Relaxed structures: Fm-3m Al(110) on C2/m Ga2O3(100)

6 cells of Al(110) on 4 of Ga2O3(100), with [1-10] along [001]; the film is strained by +3.2% and +1.9% in the plane and −1.6% along its normal. The learned potential PET-MAD placed the film on the substrate, for up to three pairs of terminations. DFT then relaxed up to 6 Å on each side of the interface, with the rest of the substrate held and the rest of the film rigid, and the same atoms of each slab alone.

The interface (Al54Ga64O96), relaxed in r2SCAN+rVV10:
214
Lattice="0 5.807 0 -12.1587 0 0 0 0 48" pbc="T T F"
O -10.641 1.219 6.599
O -7.601 1.219 6.599
O -4.562 1.219 6.599
O -1.522 1.219 6.599
O -10.639 4.522 6.617
O -7.599 4.522 6.617
O -4.56 4.522 6.617
O -1.52 4.522 6.617
Ga -9.121 5.777 6.876
Ga -6.081 5.777 6.876
Ga -3.042 5.777 6.876
Ga -0.002 5.777 6.876
Ga -10.639 2.866 7.477
Ga -7.6 2.866 7.477
Ga -4.56 2.866 7.477
Ga -1.52 2.866 7.477
O -9.12 2.854 8.539
O -6.08 2.854 8.539
O -3.04 2.854 8.539
O 0 2.854 8.539
O -9.119 5.8 8.767
O -6.079 5.8 8.767
O -3.04 5.8 8.767
O 0 5.8 8.767
Ga -10.639 5.769 9.781
Ga -7.599 5.769 9.781
Ga -4.559 5.769 9.781
Ga -1.52 5.769 9.781
Ga -9.121 2.958 10.487
Ga -6.081 2.958 10.487
Ga -3.042 2.958 10.487
Ga -0.002 2.958 10.487
O -10.641 4.153 10.622
O -7.601 4.153 10.622
O -4.561 4.153 10.622
O -1.522 4.153 10.622
O -10.64 1.573 10.692
O -7.6 1.573 10.692
O -4.561 1.573 10.692
O -1.521 1.573 10.692
O -9.119 2.749 12.511
O -6.079 2.749 12.511
O -3.04 2.749 12.511
O 0 2.749 12.511
O -9.119 0.141 12.599
O -6.079 0.141 12.599
O -3.04 0.141 12.599
O 0 0.141 12.599
Ga -10.639 1.353 12.679
Ga -7.599 1.353 12.679
Ga -4.559 1.353 12.679
Ga -1.52 1.353 12.679
Ga -9.119 4.341 13.487
Ga -6.079 4.341 13.487
Ga -3.04 4.341 13.487
Ga 0 4.341 13.487
O -10.639 4.299 14.525
O -7.599 4.299 14.525
O -4.559 4.299 14.525
O -1.52 4.299 14.525
O -10.639 1.485 14.609
O -7.599 1.485 14.609
O -4.559 1.485 14.609
O -1.52 1.485 14.609
Ga -9.119 1.442 15.648
Ga -6.079 1.442 15.648
Ga -3.04 1.442 15.648
Ga 0 1.442 15.648
Ga -10.639 4.431 16.456
Ga -7.599 4.431 16.456
Ga -4.559 4.431 16.456
Ga -1.52 4.431 16.456
O -9.119 5.643 16.536
O -6.079 5.643 16.536
O -3.04 5.643 16.536
O 0 5.643 16.536
O -9.119 3.035 16.624
O -6.079 3.035 16.624
O -3.04 3.035 16.624
O 0 3.035 16.624
O -10.639 1.599 18.54
O -7.599 1.599 18.54
O -4.559 1.599 18.54
O -1.52 1.599 18.54
O -10.639 4.206 18.452
O -7.599 4.206 18.452
O -4.559 4.206 18.452
O -1.52 4.206 18.452
Ga -9.119 2.811 18.62
Ga -6.079 2.811 18.62
Ga -3.04 2.811 18.62
Ga 0 2.811 18.62
Ga -10.639 5.799 19.428
Ga -7.599 5.799 19.428
Ga -4.559 5.799 19.428
Ga -1.52 5.799 19.428
O -9.119 5.756 20.467
O -6.079 5.756 20.467
O -3.04 5.756 20.467
O 0 5.756 20.467
O -9.119 2.943 20.55
O -6.079 2.943 20.55
O -3.04 2.943 20.55
O 0 2.943 20.55
Ga -10.639 2.9 21.589
Ga -7.599 2.9 21.589
Ga -4.559 2.9 21.589
Ga -1.52 2.9 21.589
Ga -9.119 0.081 22.397
Ga -6.079 0.081 22.397
Ga -3.04 0.081 22.397
Ga 0 0.081 22.397
O -10.639 1.293 22.477
O -7.599 1.293 22.477
O -4.559 1.293 22.477
O -1.52 1.293 22.477
O -10.639 4.492 22.565
O -7.599 4.492 22.565
O -4.559 4.492 22.565
O -1.52 4.492 22.565
O -6.052 3.045 24.437
O -9.123 3.06 24.443
O -9.122 5.649 24.374
O -6.056 5.659 24.377
O -0.043 5.662 24.401
O -0.046 3.051 24.486
Ga -10.662 4.245 24.525
Ga -7.586 4.245 24.514
Ga -4.552 4.26 24.548
O -3.029 5.678 24.453
O -3.033 3.042 24.584
Ga -1.534 4.274 24.581
Ga -9.105 1.447 25.29
Ga -6.028 1.447 25.321
Ga -0.072 1.447 25.376
Ga -3.005 1.44 25.514
O -10.648 1.43 26.304
O -7.566 1.433 26.322
O -10.673 4.381 26.428
O -7.562 4.375 26.416
O -4.589 1.435 26.497
O -4.596 4.377 26.483
O -1.485 1.419 26.591
O -1.528 4.372 26.599
Ga -9.114 4.359 27.395
Ga -6.103 4.355 27.508
Ga -3.101 4.352 27.542
Ga -12.12 4.356 27.55
Ga -10.479 1.448 28.172
Ga -7.689 1.449 28.221
O -9.083 0.141 28.29
O -9.083 2.757 28.263
Ga -4.658 1.443 28.437
O -11.848 0.062 28.628
O -6.213 0.101 28.571
O -11.847 2.836 28.616
O -6.21 2.793 28.557
O -3.359 2.887 28.643
O -3.353 0.004 28.656
Ga -1.297 1.446 28.718
Al -6.814 2.937 30.433
Al -6.814 5.764 30.437
Al -11.204 2.942 30.46
Al -2.99 2.953 30.457
Al -2.992 5.743 30.466
Al -11.203 5.76 30.464
Al -9.006 1.449 31.545
Al -9.015 4.351 31.582
Al -4.895 1.448 31.745
Al -0.996 4.349 31.748
Al -0.973 1.446 31.768
Al -4.932 4.348 31.838
Al -7.023 0.014 33.185
Al -2.925 0.004 33.238
Al -11.014 2.897 33.202
Al -7.024 2.879 33.184
Al -2.924 2.887 33.236
Al -11.014 5.802 33.202
Al -9.005 4.35 34.545
Al -9.008 1.445 34.552
Al -4.972 1.446 34.573
Al -0.89 1.446 34.576
Al -4.965 4.349 34.603
Al -0.882 4.349 34.576
Al -11.029 2.897 35.954
Al -6.976 2.897 35.954
Al -2.924 2.897 35.954
Al -11.029 5.8 35.954
Al -6.976 5.8 35.954
Al -2.924 5.8 35.954
Al -9.005 1.442 37.364
Al -4.952 1.442 37.364
Al -0.899 1.442 37.364
Al -9.005 4.346 37.364
Al -4.952 4.346 37.364
Al -0.899 4.346 37.364
Al -11.031 2.893 38.702
Al -6.978 2.893 38.702
Al -2.925 2.893 38.702
Al -11.031 5.797 38.702
Al -6.978 5.797 38.702
Al -2.925 5.797 38.702
Al -9.004 1.437 40.173
Al -4.951 1.437 40.173
Al -0.898 1.437 40.173
Al -9.004 4.34 40.173
Al -4.951 4.34 40.173
Al -0.898 4.34 40.173
Al -11.03 2.886 41.428
Al -6.978 2.886 41.428
Al -2.925 2.886 41.428
Al -11.03 5.79 41.428
Al -6.978 5.79 41.428
Al -2.925 5.79 41.428

The strained slab of Fm-3m Al(110) alone (Al54), relaxed in r2SCAN+rVV10:
54
Lattice="0 5.807 0 -12.1587 0 0 0 0 24" pbc="T T F"
Al -11.005 2.903 6.422
Al -6.952 2.903 6.422
Al -2.899 2.903 6.422
Al -11.005 5.806 6.422
Al -6.952 5.806 6.422
Al -2.899 5.806 6.422
Al -8.978 1.451 7.749
Al -4.925 1.451 7.749
Al -0.873 1.451 7.749
Al -8.978 4.355 7.749
Al -4.925 4.355 7.749
Al -0.873 4.355 7.749
Al -11.005 0.001 9.187
Al -6.952 0.001 9.187
Al -2.899 0.001 9.187
Al -11.005 2.904 9.187
Al -6.952 2.904 9.187
Al -2.899 2.904 9.187
Al -8.978 1.454 10.61
Al -4.925 1.454 10.61
Al -0.873 1.454 10.61
Al -8.978 4.357 10.61
Al -4.925 4.357 10.61
Al -0.873 4.357 10.61
Al -11.004 0.004 11.994
Al -6.951 0.004 11.994
Al -2.898 0.004 11.994
Al -11.004 2.907 11.994
Al -6.951 2.907 11.994
Al -2.898 2.907 11.994
Al -8.98 1.453 13.404
Al -4.927 1.453 13.404
Al -0.874 1.453 13.404
Al -8.98 4.356 13.404
Al -4.927 4.356 13.404
Al -0.874 4.356 13.404
Al -11.006 0 14.742
Al -6.953 0 14.742
Al -2.9 0 14.742
Al -11.006 2.904 14.742
Al -6.953 2.904 14.742
Al -2.9 2.904 14.742
Al -8.979 1.447 16.213
Al -4.926 1.447 16.213
Al -0.874 1.447 16.213
Al -8.979 4.351 16.213
Al -4.926 4.351 16.213
Al -0.874 4.351 16.213
Al -11.005 2.897 17.468
Al -6.953 2.897 17.468
Al -2.9 2.897 17.468
Al -11.005 5.8 17.468
Al -6.953 5.8 17.468
Al -2.9 5.8 17.468
